Relaxed structures: Li2Mg3As2S

One point defect at a time was put into Li2Mg3As2S: Mg vacancy (6-fold site); As vacancy. The perfect cell has 32 atoms. Its lattice was held, and the atoms relaxed.

A neutral Mg vacancy (6-fold site) in Li2Mg3As2S (P4/mmm), 32-atom cell, relaxed in PBE (GPAW):
{"group": "I4/mmm", "cell": {"a": 7.724, "c": 19.502}, "sites": [["As", "4e", 0, 0, 0.1635], ["As", "4e", 0, 0, 0.3482], ["As", "8g", 0, 0.5, 0.1522], ["Li", "16n", 0, 0.2526, 0.2531], ["Mg", "2b", 0, 0, 0.5], ["Mg", "4c", 0, 0.5, 0], ["Mg", "16m", 0.2395, 0.2395, 0.1219], ["S", "8h", 0.2369, 0.2369, 0.5]]}

A neutral As vacancy in Li2Mg3As2S (P4/mmm), 32-atom cell, relaxed in PBE (GPAW):
{"group": "I4mm", "cell": {"a": 7.724, "c": 19.502}, "sites": [["As", "2a", 0, 0, 0.4078], ["As", "2a", 0, 0, 0.6006], ["As", "2a", 0, 0, 0.9118], ["As", "4b", 0, 0.5, 0.0969], ["As", "4b", 0, 0.5, 0.3967], ["Li", "8d", 0, 0.2499, 0.4979], ["Li", "8d", 0, 0.2649, 0.9947], ["Mg", "2a", 0, 0, 0.2716], ["Mg", "2a", 0, 0, 0.7476], ["Mg", "4b", 0, 0.5, 0.2531], ["Mg", "8c", 0.2373, 0.2373, 0.6229], ["Mg", "8c", 0.249, 0.249, 0.8779], ["S", "8c", 0.2447, 0.2447, 0.2491]]}
